Relaxed structures from a DFT study of these cases:
- a single Cu adatom on TiN(111), with a full layer of NH in the places of the next N
- a 2-atom Cu cluster on TiN(111), with a full layer of NH in the places of the next N
- a 3-atom Cu cluster on TiN(111), with a full layer of NH in the places of the next N
- a 4-atom Cu cluster on TiN(111), with a full layer of NH in the places of the next N
- a 5-atom Cu cluster on TiN(111), with a full layer of NH in the places of the next N
- a 6-atom Cu cluster on TiN(111), with a full layer of NH in the places of the next N

They can include metastable forms and reference structures, such as a clean host or a free molecule. Learned potentials proposed many of the starting structures, and made any amorphous part.

A clean slab (H12N48O12Ti48), relaxed in r2SCAN+rVV10 with the first 48 atoms held:
120
Lattice="10.3475 0 0 -5.1737 8.9612 0 0 0 28.9" pbc="T T F"
O 1.725 0 2
O 6.898 0 2
O -0.862 1.494 2
O 4.311 1.494 2
O 1.725 2.987 2
O 6.898 2.987 2
O -0.862 4.481 2
O 4.311 4.481 2
O -3.449 5.974 2
O 1.725 5.974 2
O -0.862 7.468 2
O 4.311 7.468 2
Ti 3.449 0 2.95
Ti 8.623 0 2.95
Ti 0.862 1.494 2.95
Ti 6.036 1.494 2.95
Ti -1.725 2.987 2.95
Ti 3.449 2.987 2.95
Ti 0.862 4.481 2.95
Ti 6.036 4.481 2.95
Ti -1.725 5.974 2.95
Ti 3.449 5.974 2.95
Ti -4.311 7.468 2.95
Ti 0.862 7.468 2.95
N 0 0 4.17
N 5.174 0 4.17
N 2.587 1.494 4.17
N 7.761 1.494 4.17
N 0 2.987 4.17
N 5.174 2.987 4.17
N -2.587 4.481 4.17
N 2.587 4.481 4.17
N 0 5.974 4.17
N 5.174 5.974 4.17
N -2.587 7.468 4.17
N 2.587 7.468 4.17
Ti 1.725 0 5.389
Ti 6.898 0 5.389
Ti -0.862 1.494 5.389
Ti 4.311 1.494 5.389
Ti 1.725 2.987 5.389
Ti 6.898 2.987 5.389
Ti -0.862 4.481 5.389
Ti 4.311 4.481 5.389
Ti -3.449 5.974 5.389
Ti 1.725 5.974 5.389
Ti -0.862 7.468 5.389
Ti 4.311 7.468 5.389
N 3.449 0 6.605
N 8.623 0 6.605
N 0.862 1.494 6.605
N 6.036 1.494 6.605
N -1.725 2.987 6.605
N 3.449 2.987 6.605
N 0.862 4.481 6.605
N 6.036 4.481 6.605
N -1.725 5.974 6.605
N 3.449 5.974 6.605
N -4.311 7.468 6.605
N 0.862 7.468 6.605
Ti 0 0 7.822
Ti 5.174 0 7.822
Ti 2.587 1.494 7.822
Ti 7.761 1.494 7.822
Ti 0 2.987 7.822
Ti 5.174 2.987 7.822
Ti -2.587 4.481 7.822
Ti 2.587 4.481 7.822
Ti 0 5.974 7.822
Ti 5.174 5.974 7.822
Ti -2.587 7.468 7.822
Ti 2.587 7.468 7.822
N 1.725 0 9.045
N 6.898 0 9.045
N -0.862 1.494 9.045
N 4.311 1.494 9.045
N 1.725 2.987 9.045
N 6.898 2.987 9.045
N -0.862 4.481 9.045
N 4.311 4.481 9.045
N -3.449 5.974 9.045
N 1.725 5.974 9.045
N -0.862 7.468 9.045
N 4.311 7.468 9.045
Ti 3.449 0 10.274
Ti 8.623 0 10.274
Ti 0.862 1.494 10.274
Ti 6.036 1.494 10.274
Ti -1.725 2.987 10.274
Ti 3.449 2.987 10.274
Ti 0.862 4.481 10.274
Ti 6.036 4.481 10.274
Ti -1.725 5.974 10.274
Ti 3.449 5.974 10.274
Ti -4.311 7.468 10.274
Ti 0.862 7.468 10.274
N 0 0 11.346
N 5.174 0 11.346
N 2.587 1.494 11.346
N 7.761 1.494 11.346
N 0 2.987 11.346
N 5.174 2.987 11.346
N -2.587 4.481 11.346
N 2.587 4.481 11.346
N 0 5.974 11.346
N 5.174 5.974 11.346
N -2.587 7.468 11.346
N 2.587 7.468 11.346
H 0 0 12.36
H 5.174 0 12.36
H 2.587 1.494 12.36
H 7.761 1.494 12.36
H 0 2.987 12.36
H 5.174 2.987 12.36
H -2.587 4.481 12.36
H 2.587 4.481 12.36
H 0 5.974 12.36
H 5.174 5.974 12.36
H -2.587 7.468 12.36
H 2.587 7.468 12.36

A slab (CuH12N48O12Ti48), relaxed in r2SCAN+rVV10 with the first 48 atoms held:
121
Lattice="10.3475 0 0 -5.1737 8.9612 0 0 0 28.9" pbc="T T F"
O 1.725 0 2
O 6.898 0 2
O -0.862 1.494 2
O 4.311 1.494 2
O 1.725 2.987 2
O 6.898 2.987 2
O -0.862 4.481 2
O 4.311 4.481 2
O -3.449 5.974 2
O 1.725 5.974 2
O -0.862 7.468 2
O 4.311 7.468 2
Ti 3.449 0 2.95
Ti 8.623 0 2.95
Ti 0.862 1.494 2.95
Ti 6.036 1.494 2.95
Ti -1.725 2.987 2.95
Ti 3.449 2.987 2.95
Ti 0.862 4.481 2.95
Ti 6.036 4.481 2.95
Ti -1.725 5.974 2.95
Ti 3.449 5.974 2.95
Ti -4.312 7.468 2.95
Ti 0.862 7.468 2.95
N 0 0 4.17
N 5.174 0 4.17
N 2.587 1.494 4.17
N 7.761 1.494 4.17
N 0 2.987 4.17
N 5.174 2.987 4.17
N -2.587 4.481 4.17
N 2.587 4.481 4.17
N 0 5.974 4.17
N 5.174 5.974 4.17
N -2.587 7.468 4.17
N 2.587 7.468 4.17
Ti 1.725 0 5.389
Ti 6.898 0 5.389
Ti -0.862 1.494 5.389
Ti 4.311 1.494 5.389
Ti 1.725 2.987 5.389
Ti 6.898 2.987 5.389
Ti -0.862 4.481 5.389
Ti 4.311 4.481 5.389
Ti -3.449 5.974 5.389
Ti 1.725 5.974 5.389
Ti -0.862 7.468 5.389
Ti 4.311 7.468 5.389
N 8.623 0.003 6.604
N 0.859 1.495 6.604
N 6.032 1.492 6.604
N -1.728 2.993 6.607
N 3.449 2.983 6.604
N 0.865 4.482 6.604
N 6.036 4.481 6.612
N -1.726 5.974 6.612
N 3.456 5.974 6.608
N -4.311 7.466 6.612
N 0.865 7.465 6.604
N -1.728 8.955 6.608
Ti -0.004 0.006 7.825
Ti 2.58 1.488 7.818
Ti 7.754 1.496 7.817
Ti -0.001 2.993 7.817
Ti 5.169 2.979 7.825
Ti 2.593 4.476 7.817
Ti 7.753 4.492 7.849
Ti 0.007 5.973 7.825
Ti 5.187 5.973 7.849
Ti -2.595 7.454 7.849
Ti 2.593 7.47 7.817
Ti -0.001 8.953 7.817
N 6.898 -0.001 9.041
N -0.866 1.498 9.042
N 4.308 1.487 9.042
N 1.724 2.986 9.041
N 6.888 2.989 9.049
N -0.861 4.489 9.049
N 4.318 4.473 9.048
N 1.731 5.973 9.041
N -0.86 7.457 9.049
N 4.318 7.474 9.049
N -3.459 8.958 9.049
N -3.45 5.973 9.098
Ti 3.458 0.015 10.237
Ti 8.631 2.971 10.236
Ti 3.431 5.973 10.236
Ti 0.867 1.495 10.271
Ti 6.04 1.49 10.271
Ti 3.444 2.989 10.271
Ti 6.013 4.441 10.289
Ti 0.861 4.474 10.27
Ti -1.68 5.973 10.29
Ti 0.862 7.473 10.27
Ti 6.013 7.506 10.29
Ti 3.444 8.957 10.27
N 5.173 0 11.343
N 2.587 1.492 11.343
N 7.761 1.491 11.343
N -0.001 2.984 11.343
N 2.585 4.48 11.343
N 2.584 7.465 11.343
N 10.336 0.016 11.363
N 5.162 2.968 11.363
N 7.789 4.428 11.445
N 0.02 5.972 11.363
N 5.114 5.972 11.445
N -2.558 7.518 11.446
Cu 6.897 5.973 12.207
H -2.278 3.945 12.299
H 4.556 5.974 12.299
H -2.279 8.003 12.299
H -0.022 0.049 12.377
H 5.2 0.026 12.357
H 2.605 1.53 12.357
H 7.77 1.463 12.358
H 0.029 2.974 12.357
H 5.156 2.957 12.377
H 2.555 4.476 12.357
H 0.052 5.979 12.377
H 2.56 7.48 12.358

A slab (CuH12N48O12Ti48), relaxed in r2SCAN+rVV10 with the first 48 atoms held:
121
Lattice="10.3475 0 0 -5.1737 8.9612 0 0 0 28.9" pbc="T T F"
O 1.725 0 2
O 6.898 0 2
O -0.862 1.494 2
O 4.311 1.494 2
O 1.725 2.987 2
O 6.898 2.987 2
O -0.862 4.481 2
O 4.311 4.481 2
O -3.449 5.974 2
O 1.725 5.974 2
O -0.862 7.468 2
O 4.311 7.468 2
Ti 3.449 0 2.95
Ti 8.623 0 2.95
Ti 0.862 1.494 2.95
Ti 6.036 1.494 2.95
Ti -1.725 2.987 2.95
Ti 3.449 2.987 2.95
Ti 0.862 4.481 2.95
Ti 6.036 4.481 2.95
Ti -1.725 5.974 2.95
Ti 3.449 5.974 2.95
Ti -4.312 7.468 2.95
Ti 0.862 7.468 2.95
N 0 0 4.17
N 5.174 0 4.17
N 2.587 1.494 4.17
N 7.761 1.494 4.17
N 0 2.987 4.17
N 5.174 2.987 4.17
N -2.587 4.481 4.17
N 2.587 4.481 4.17
N 0 5.974 4.17
N 5.174 5.974 4.17
N -2.587 7.468 4.17
N 2.587 7.468 4.17
Ti 1.725 0 5.389
Ti 6.898 0 5.389
Ti -0.862 1.494 5.389
Ti 4.311 1.494 5.389
Ti 1.725 2.987 5.389
Ti 6.898 2.987 5.389
Ti -0.862 4.481 5.389
Ti 4.311 4.481 5.389
Ti -3.449 5.974 5.389
Ti 1.725 5.974 5.389
Ti -0.862 7.468 5.389
Ti 4.311 7.468 5.389
N 8.62 0.002 6.604
N 0.863 1.49 6.604
N 6.033 1.5 6.608
N -1.722 2.989 6.604
N 3.45 2.988 6.612
N 0.869 4.481 6.608
N 6.035 4.481 6.612
N -1.722 5.972 6.604
N 3.45 5.974 6.612
N 0.863 7.471 6.604
N 6.033 7.462 6.607
N -1.728 8.96 6.604
Ti 5.167 0.004 7.819
Ti 2.582 1.486 7.827
Ti 7.761 1.501 7.818
Ti 0.006 2.983 7.819
Ti -2.578 4.481 7.826
Ti 0.006 5.978 7.819
Ti 5.167 5.963 7.85
Ti -2.587 7.46 7.819
Ti 2.582 7.476 7.827
Ti 5.167 8.958 7.819
Ti 5.167 2.999 7.85
Ti 2.601 4.481 7.85
N 6.896 0.005 9.042
N -0.862 1.494 9.042
N 4.302 1.496 9.048
N 1.731 2.98 9.048
N 6.901 2.996 9.048
N -0.857 4.481 9.042
N 1.731 5.981 9.048
N 6.901 5.965 9.048
N -0.862 7.468 9.042
N 4.302 7.466 9.048
N -3.452 8.956 9.042
N 4.312 4.481 9.096
Ti 6.046 1.476 10.234
Ti 0.842 4.481 10.235
Ti -4.301 7.486 10.235
Ti 8.629 0.002 10.272
Ti 0.859 1.499 10.272
Ti 3.428 2.951 10.288
Ti 8.621 2.982 10.272
Ti 6.078 4.481 10.288
Ti -1.726 5.98 10.272
Ti 3.428 6.011 10.288
Ti 0.859 7.464 10.272
Ti -1.718 8.96 10.272
N 0.001 0.001 11.344
N 5.175 0 11.344
N 7.76 1.493 11.344
N -0.001 2.988 11.344
N -0.001 5.974 11.344
N -2.587 7.469 11.344
N 2.577 1.477 11.363
N 5.203 2.937 11.443
N -2.567 4.481 11.363
N 2.529 4.481 11.443
N 5.203 6.025 11.443
N 2.577 7.486 11.363
Cu 4.311 4.481 12.213
H 5.482 2.453 12.296
H 1.97 4.48 12.296
H 5.482 6.508 12.296
H 0.011 0.028 12.358
H 2.571 1.466 12.377
H 7.779 1.469 12.358
H -0.031 2.983 12.358
H -2.556 4.481 12.377
H -0.031 5.978 12.358
H -2.568 7.491 12.358
H 2.571 7.495 12.377
H 0.011 8.933 12.358

A clean slab (H12N48O12Ti48), relaxed in RPBE with the first 48 atoms held:
120
Lattice="10.3475 0 0 -5.1737 8.9612 0 0 0 28.9" pbc="T T F"
O 1.725 0 2
O 6.898 0 2
O -0.862 1.494 2
O 4.311 1.494 2
O 1.725 2.987 2
O 6.898 2.987 2
O -0.862 4.481 2
O 4.311 4.481 2
O -3.449 5.974 2
O 1.725 5.974 2
O -0.862 7.468 2
O 4.311 7.468 2
Ti 3.449 0 2.95
Ti 8.623 0 2.95
Ti 0.862 1.494 2.95
Ti 6.036 1.494 2.95
Ti -1.725 2.987 2.95
Ti 3.449 2.987 2.95
Ti 0.862 4.481 2.95
Ti 6.036 4.481 2.95
Ti -1.725 5.974 2.95
Ti 3.449 5.974 2.95
Ti -4.311 7.468 2.95
Ti 0.862 7.468 2.95
N 0 0 4.17
N 5.174 0 4.17
N 2.587 1.494 4.17
N 7.761 1.494 4.17
N 0 2.987 4.17
N 5.174 2.987 4.17
N -2.587 4.481 4.17
N 2.587 4.481 4.17
N 0 5.974 4.17
N 5.174 5.974 4.17
N -2.587 7.468 4.17
N 2.587 7.468 4.17
Ti 1.725 0 5.389
Ti 6.898 0 5.389
Ti -0.862 1.494 5.389
Ti 4.311 1.494 5.389
Ti 1.725 2.987 5.389
Ti 6.898 2.987 5.389
Ti -0.862 4.481 5.389
Ti 4.311 4.481 5.389
Ti -3.449 5.974 5.389
Ti 1.725 5.974 5.389
Ti -0.862 7.468 5.389
Ti 4.311 7.468 5.389
N 3.449 0 6.639
N 8.623 0 6.639
N 0.862 1.494 6.639
N 6.036 1.494 6.639
N -1.725 2.987 6.639
N 3.449 2.987 6.639
N 0.862 4.481 6.639
N 6.036 4.481 6.639
N -1.725 5.974 6.639
N 3.449 5.974 6.639
N -4.311 7.468 6.639
N 0.862 7.468 6.639
Ti 0 0 7.881
Ti 5.174 0 7.881
Ti 2.587 1.494 7.881
Ti 7.761 1.494 7.881
Ti 0 2.987 7.881
Ti 5.174 2.987 7.881
Ti -2.587 4.481 7.881
Ti 2.587 4.481 7.881
Ti 0 5.974 7.881
Ti 5.174 5.974 7.881
Ti -2.587 7.468 7.881
Ti 2.587 7.468 7.881
N 1.725 0 9.122
N 6.898 0 9.122
N -0.862 1.494 9.122
N 4.311 1.494 9.122
N 1.725 2.987 9.122
N 6.898 2.987 9.122
N -0.862 4.481 9.122
N 4.311 4.481 9.122
N -3.449 5.974 9.122
N 1.725 5.974 9.122
N -0.862 7.468 9.122
N 4.311 7.468 9.122
Ti 3.449 0 10.371
Ti 8.623 0 10.371
Ti 0.862 1.494 10.371
Ti 6.036 1.494 10.371
Ti -1.725 2.987 10.371
Ti 3.449 2.987 10.371
Ti 0.862 4.481 10.371
Ti 6.036 4.481 10.371
Ti -1.725 5.974 10.371
Ti 3.449 5.974 10.371
Ti -4.311 7.468 10.371
Ti 0.862 7.468 10.371
N 0 0 11.47
N 5.174 0 11.47
N 2.587 1.494 11.47
N 7.761 1.494 11.47
N 0 2.987 11.47
N 5.174 2.987 11.47
N -2.587 4.481 11.47
N 2.587 4.481 11.47
N 0 5.974 11.47
N 5.174 5.974 11.47
N -2.587 7.468 11.47
N 2.587 7.468 11.47
H 0 0 12.49
H 5.174 0 12.49
H 2.587 1.494 12.49
H 7.761 1.494 12.49
H 0 2.987 12.49
H 5.174 2.987 12.49
H -2.587 4.481 12.49
H 2.587 4.481 12.49
H 0 5.974 12.49
H 5.174 5.974 12.49
H -2.587 7.468 12.49
H 2.587 7.468 12.49

A slab (CuH12N48O12Ti48), relaxed in RPBE with the first 48 atoms held:
121
Lattice="10.3475 0 0 -5.1737 8.9612 0 0 0 28.9" pbc="T T F"
O 1.725 0 2
O 6.898 0 2
O -0.862 1.494 2
O 4.311 1.494 2
O 1.725 2.987 2
O 6.898 2.987 2
O -0.862 4.481 2
O 4.311 4.481 2
O -3.449 5.974 2
O 1.725 5.974 2
O -0.862 7.468 2
O 4.311 7.468 2
Ti 3.449 0 2.95
Ti 8.623 0 2.95
Ti 0.862 1.494 2.95
Ti 6.036 1.494 2.95
Ti -1.725 2.987 2.95
Ti 3.449 2.987 2.95
Ti 0.862 4.481 2.95
Ti 6.036 4.481 2.95
Ti -1.725 5.974 2.95
Ti 3.449 5.974 2.95
Ti -4.312 7.468 2.95
Ti 0.862 7.468 2.95
N 0 0 4.17
N 5.174 0 4.17
N 2.587 1.494 4.17
N 7.761 1.494 4.17
N 0 2.987 4.17
N 5.174 2.987 4.17
N -2.587 4.481 4.17
N 2.587 4.481 4.17
N 0 5.974 4.17
N 5.174 5.974 4.17
N -2.587 7.468 4.17
N 2.587 7.468 4.17
Ti 1.725 0 5.389
Ti 6.898 0 5.389
Ti -0.862 1.494 5.389
Ti 4.311 1.494 5.389
Ti 1.725 2.987 5.389
Ti 6.898 2.987 5.389
Ti -0.862 4.481 5.389
Ti 4.311 4.481 5.389
Ti -3.449 5.974 5.389
Ti 1.725 5.974 5.389
Ti -0.862 7.468 5.389
Ti 4.311 7.468 5.389
N 8.62 0.001 6.637
N 0.863 1.49 6.637
N 6.032 1.5 6.641
N -1.722 2.989 6.637
N 3.45 2.989 6.646
N 0.87 4.481 6.641
N 6.035 4.481 6.646
N -1.722 5.972 6.637
N 3.45 5.973 6.646
N 0.863 7.471 6.637
N 6.032 7.461 6.641
N -1.728 8.96 6.637
Ti 5.167 0.004 7.876
Ti 2.583 1.487 7.885
Ti 7.76 1.501 7.876
Ti 0.007 2.984 7.876
Ti 5.166 3 7.909
Ti -2.579 4.481 7.885
Ti 2.602 4.481 7.909
Ti 0.007 5.978 7.876
Ti 5.166 5.962 7.909
Ti -2.587 7.46 7.876
Ti 2.583 7.475 7.885
Ti 5.167 8.957 7.876
N 6.896 0.004 9.115
N -0.862 1.494 9.115
N 4.302 1.498 9.124
N 1.733 2.982 9.124
N 6.899 2.997 9.124
N -0.857 4.481 9.115
N 1.733 5.98 9.124
N 6.899 5.964 9.124
N -0.862 7.468 9.115
N 4.302 7.464 9.124
N -3.452 8.957 9.115
N 4.311 4.481 9.176
Ti 6.047 1.476 10.329
Ti 0.841 4.481 10.329
Ti -4.301 7.486 10.329
Ti 8.629 0.002 10.365
Ti 0.858 1.499 10.365
Ti 3.429 2.953 10.394
Ti 8.621 2.981 10.365
Ti 6.076 4.481 10.394
Ti -1.727 5.981 10.364
Ti 3.43 6.009 10.394
Ti 0.858 7.463 10.365
Ti -1.718 8.96 10.364
N 0.002 0.004 11.463
N 2.577 1.476 11.485
N 7.763 1.49 11.463
N -0.004 2.987 11.463
N -2.567 4.481 11.485
N -0.004 5.974 11.463
N -2.585 7.471 11.463
N 2.577 7.485 11.485
N 0.002 8.958 11.463
N 5.207 2.929 11.576
N 2.52 4.481 11.576
N 5.207 6.032 11.576
H 5.489 2.442 12.433
H 1.957 4.481 12.432
Cu 4.311 4.481 12.395
H 5.489 6.52 12.432
H 0.009 0.029 12.483
H 2.566 1.458 12.504
H 7.782 1.471 12.483
H -0.03 2.98 12.483
H -2.546 4.481 12.504
H -0.03 5.981 12.483
H -2.566 7.49 12.483
H 2.566 7.504 12.504
H 0.009 8.932 12.483

A clean slab (H12N48O12Ti48), relaxed in PBEsol with the first 48 atoms held:
120
Lattice="10.3475 0 0 -5.1737 8.9612 0 0 0 28.9" pbc="T T F"
O 1.725 0 2
O 6.898 0 2
O -0.862 1.494 2
O 4.311 1.494 2
O 1.725 2.987 2
O 6.898 2.987 2
O -0.862 4.481 2
O 4.311 4.481 2
O -3.449 5.974 2
O 1.725 5.974 2
O -0.862 7.468 2
O 4.311 7.468 2
Ti 3.449 0 2.95
Ti 8.623 0 2.95
Ti 0.862 1.494 2.95
Ti 6.036 1.494 2.95
Ti -1.725 2.987 2.95
Ti 3.449 2.987 2.95
Ti 0.862 4.481 2.95
Ti 6.036 4.481 2.95
Ti -1.725 5.974 2.95
Ti 3.449 5.974 2.95
Ti -4.311 7.468 2.95
Ti 0.862 7.468 2.95
N 0 0 4.17
N 5.174 0 4.17
N 2.587 1.494 4.17
N 7.761 1.494 4.17
N 0 2.987 4.17
N 5.174 2.987 4.17
N -2.587 4.481 4.17
N 2.587 4.481 4.17
N 0 5.974 4.17
N 5.174 5.974 4.17
N -2.587 7.468 4.17
N 2.587 7.468 4.17
Ti 1.725 0 5.389
Ti 6.898 0 5.389
Ti -0.862 1.494 5.389
Ti 4.311 1.494 5.389
Ti 1.725 2.987 5.389
Ti 6.898 2.987 5.389
Ti -0.862 4.481 5.389
Ti 4.311 4.481 5.389
Ti -3.449 5.974 5.389
Ti 1.725 5.974 5.389
Ti -0.862 7.468 5.389
Ti 4.311 7.468 5.389
N 3.449 0 6.591
N 8.623 0 6.591
N 0.862 1.494 6.591
N 6.036 1.494 6.591
N -1.725 2.987 6.591
N 3.449 2.987 6.591
N 0.862 4.481 6.591
N 6.036 4.481 6.591
N -1.725 5.974 6.591
N 3.449 5.974 6.591
N -4.311 7.468 6.591
N 0.862 7.468 6.591
Ti 0 0 7.801
Ti 5.174 0 7.801
Ti 2.587 1.494 7.801
Ti 7.761 1.494 7.801
Ti 0 2.987 7.801
Ti 5.174 2.987 7.801
Ti -2.587 4.481 7.801
Ti 2.587 4.481 7.801
Ti 0 5.974 7.801
Ti 5.174 5.974 7.801
Ti -2.587 7.468 7.801
Ti 2.587 7.468 7.801
N 1.725 0 9.014
N 6.898 0 9.014
N -0.862 1.494 9.014
N 4.311 1.494 9.014
N 1.725 2.987 9.014
N 6.898 2.987 9.014
N -0.862 4.481 9.014
N 4.311 4.481 9.014
N -3.449 5.974 9.014
N 1.725 5.974 9.014
N -0.862 7.468 9.014
N 4.311 7.468 9.014
Ti 3.449 0 10.229
Ti 8.623 0 10.229
Ti 0.862 1.494 10.229
Ti 6.036 1.494 10.229
Ti -1.725 2.987 10.229
Ti 3.449 2.987 10.229
Ti 0.862 4.481 10.229
Ti 6.036 4.481 10.229
Ti -1.725 5.974 10.229
Ti 3.449 5.974 10.229
Ti -4.311 7.468 10.229
Ti 0.862 7.468 10.229
N 0 0 11.304
N 5.174 0 11.304
N 2.587 1.494 11.304
N 7.761 1.494 11.304
N 0 2.987 11.304
N 5.174 2.987 11.304
N -2.587 4.481 11.304
N 2.587 4.481 11.304
N 0 5.974 11.304
N 5.174 5.974 11.304
N -2.587 7.468 11.304
N 2.587 7.468 11.304
H 0 0 12.326
H 5.174 0 12.326
H 2.587 1.494 12.326
H 7.761 1.494 12.326
H 0 2.987 12.326
H 5.174 2.987 12.326
H -2.587 4.481 12.326
H 2.587 4.481 12.326
H 0 5.974 12.326
H 5.174 5.974 12.326
H -2.587 7.468 12.326
H 2.587 7.468 12.326

A slab (CuH12N48O12Ti48), relaxed in PBEsol with the first 48 atoms held:
121
Lattice="10.3475 0 0 -5.1737 8.9612 0 0 0 28.9" pbc="T T F"
O 1.725 0 2
O 6.898 0 2
O -0.862 1.494 2
O 4.311 1.494 2
O 1.725 2.987 2
O 6.898 2.987 2
O -0.862 4.481 2
O 4.311 4.481 2
O -3.449 5.974 2
O 1.725 5.974 2
O -0.862 7.468 2
O 4.311 7.468 2
Ti 3.449 0 2.95
Ti 8.623 0 2.95
Ti 0.862 1.494 2.95
Ti 6.036 1.494 2.95
Ti -1.725 2.987 2.95
Ti 3.449 2.987 2.95
Ti 0.862 4.481 2.95
Ti 6.036 4.481 2.95
Ti -1.725 5.974 2.95
Ti 3.449 5.974 2.95
Ti -4.312 7.468 2.95
Ti 0.862 7.468 2.95
N 0 0 4.17
N 5.174 0 4.17
N 2.587 1.494 4.17
N 7.761 1.494 4.17
N 0 2.987 4.17
N 5.174 2.987 4.17
N -2.587 4.481 4.17
N 2.587 4.481 4.17
N 0 5.974 4.17
N 5.174 5.974 4.17
N -2.587 7.468 4.17
N 2.587 7.468 4.17
Ti 1.725 0 5.389
Ti 6.898 0 5.389
Ti -0.862 1.494 5.389
Ti 4.311 1.494 5.389
Ti 1.725 2.987 5.389
Ti 6.898 2.987 5.389
Ti -0.862 4.481 5.389
Ti 4.311 4.481 5.389
Ti -3.449 5.974 5.389
Ti 1.725 5.974 5.389
Ti -0.862 7.468 5.389
Ti 4.311 7.468 5.389
N 8.62 0.002 6.591
N 0.863 1.491 6.591
N 6.033 1.5 6.595
N -1.722 2.989 6.591
N 3.45 2.988 6.599
N 0.869 4.481 6.595
N 6.035 4.481 6.599
N -1.722 5.973 6.591
N 3.45 5.973 6.599
N 0.863 7.471 6.591
N 6.033 7.462 6.594
N -1.727 8.96 6.591
Ti 5.167 0.003 7.798
Ti 2.582 1.486 7.805
Ti 7.762 1.501 7.798
Ti 0.006 2.983 7.798
Ti 5.167 2.999 7.828
Ti -2.578 4.481 7.805
Ti 2.6 4.481 7.828
Ti 0.006 5.979 7.798
Ti 5.167 5.963 7.828
Ti -2.586 7.461 7.798
Ti 2.582 7.476 7.805
Ti 5.167 8.958 7.798
N 6.895 0.005 9.009
N -0.862 1.494 9.01
N 4.302 1.496 9.015
N 1.731 2.98 9.015
N 6.901 2.996 9.015
N -0.856 4.481 9.009
N 1.731 5.981 9.015
N 6.901 5.965 9.015
N -0.862 7.468 9.01
N 4.302 7.466 9.015
N -3.452 8.956 9.009
N 4.312 4.481 9.062
Ti 8.629 0.003 10.225
Ti 0.857 1.497 10.225
Ti 6.046 1.476 10.192
Ti 3.426 2.947 10.243
Ti 8.622 2.981 10.225
Ti 0.842 4.481 10.192
Ti 6.083 4.481 10.243
Ti -1.725 5.98 10.225
Ti 3.426 6.015 10.243
Ti -4.301 7.486 10.192
Ti 0.857 7.464 10.225
Ti -1.719 8.959 10.225
N 0.002 0 11.301
N 5.175 0 11.301
N 2.577 1.476 11.319
N 7.76 1.492 11.301
N -0.001 2.989 11.301
N -2.566 4.481 11.319
N -0.001 5.973 11.301
N -2.588 7.469 11.301
N 2.577 7.486 11.319
N 5.204 2.935 11.403
N 2.526 4.481 11.403
N 5.204 6.027 11.403
Cu 4.312 4.481 12.113
H 0.011 0.033 12.324
H 2.573 1.47 12.341
H 7.783 1.468 12.324
H 5.493 2.435 12.256
H -0.034 2.98 12.324
H -2.56 4.481 12.341
H 1.949 4.481 12.256
H -0.034 5.981 12.324
H 5.493 6.526 12.256
H -2.564 7.493 12.324
H 2.573 7.492 12.341
H 0.011 8.929 12.324

A slab (Cu2H12N48O12Ti48), relaxed in r2SCAN+rVV10 with the first 48 atoms held:
122
Lattice="10.3475 0 0 -5.1737 8.9612 0 0 0 28.9" pbc="T T F"
O 1.725 0 2
O 6.898 0 2
O -0.862 1.494 2
O 4.311 1.494 2
O 1.725 2.987 2
O 6.898 2.987 2
O -0.862 4.481 2
O 4.311 4.481 2
O -3.449 5.974 2
O 1.725 5.974 2
O -0.862 7.468 2
O 4.311 7.468 2
Ti 3.449 0 2.95
Ti 8.623 0 2.95
Ti 0.862 1.494 2.95
Ti 6.036 1.494 2.95
Ti -1.725 2.987 2.95
Ti 3.449 2.987 2.95
Ti 0.862 4.481 2.95
Ti 6.036 4.481 2.95
Ti -1.725 5.974 2.95
Ti 3.449 5.974 2.95
Ti -4.312 7.468 2.95
Ti 0.862 7.468 2.95
N 0 0 4.17
N 5.174 0 4.17
N 2.587 1.494 4.17
N 7.761 1.494 4.17
N 0 2.987 4.17
N 5.174 2.987 4.17
N -2.587 4.481 4.17
N 2.587 4.481 4.17
N 0 5.974 4.17
N 5.174 5.974 4.17
N -2.587 7.468 4.17
N 2.587 7.468 4.17
Ti 1.725 0 5.389
Ti 6.898 0 5.389
Ti -0.862 1.494 5.389
Ti 4.311 1.494 5.389
Ti 1.725 2.987 5.389
Ti 6.898 2.987 5.389
Ti -0.862 4.481 5.389
Ti 4.311 4.481 5.389
Ti -3.449 5.974 5.389
Ti 1.725 5.974 5.389
Ti -0.862 7.468 5.389
Ti 4.311 7.468 5.389
N 8.625 0 6.603
N 0.86 1.498 6.604
N 6.025 1.484 6.608
N 3.447 2.985 6.603
N 8.616 2.987 6.601
N 0.865 4.487 6.601
N 6.032 4.478 6.609
N -1.726 5.977 6.617
N 3.463 5.978 6.609
N -4.304 7.47 6.617
N 0.866 7.47 6.609
N -1.73 8.956 6.617
Ti 0 0.008 7.833
Ti 2.579 1.496 7.833
Ti 7.752 1.489 7.811
Ti -0.009 3.002 7.811
Ti 5.168 2.978 7.825
Ti 2.593 4.485 7.811
Ti 7.737 4.476 7.831
Ti 0.015 5.992 7.83
Ti 2.596 7.468 7.825
Ti 5.205 5.979 7.86
Ti -2.581 7.458 7.877
Ti -0.021 8.936 7.859
N 4.3 1.489 9.05
N 9.477 1.497 9.032
N 1.725 2.996 9.033
N 6.885 2.981 9.044
N -0.858 4.473 9.023
N 4.327 4.482 9.044
N 1.736 5.983 9.044
N 4.321 7.475 9.05
N 1.715 8.948 9.044
N 1.723 0.003 9.063
N -3.438 5.973 9.098
N -0.867 7.458 9.098
Ti 6.032 1.498 10.243
Ti 8.623 2.94 10.231
Ti 0.902 4.457 10.232
Ti -1.655 5.852 10.178
Ti 3.448 5.98 10.243
Ti 3.422 0.056 10.293
Ti 0.851 1.513 10.258
Ti 3.458 3 10.264
Ti 6.032 4.462 10.304
Ti 0.881 7.462 10.303
Ti 6.002 7.519 10.292
Ti 3.434 8.96 10.265
N 7.749 1.491 11.342
N -0.006 2.998 11.335
N 2.594 4.489 11.342
N 5.188 0.015 11.426
N 10.294 0.048 11.351
N 2.572 1.564 11.351
N 5.169 2.977 11.36
N 7.775 4.425 11.441
N 0.041 5.934 11.441
N 5.153 5.968 11.426
N 2.599 7.467 11.36
N -2.814 7.86 11.779
Cu -3.25 6.063 12.205
Cu -1.04 7.339 12.205
H 5.411 0.385 12.349
H 0.022 2.948 12.349
H -2.248 3.957 12.286
H 0.282 5.418 12.286
H 4.72 5.961 12.348
H 10.241 0.062 12.365
H 7.763 1.481 12.357
H 2.588 1.616 12.365
H 5.173 2.987 12.375
H 2.596 4.473 12.357
H 2.589 7.469 12.375
H -3.209 8.544 12.417
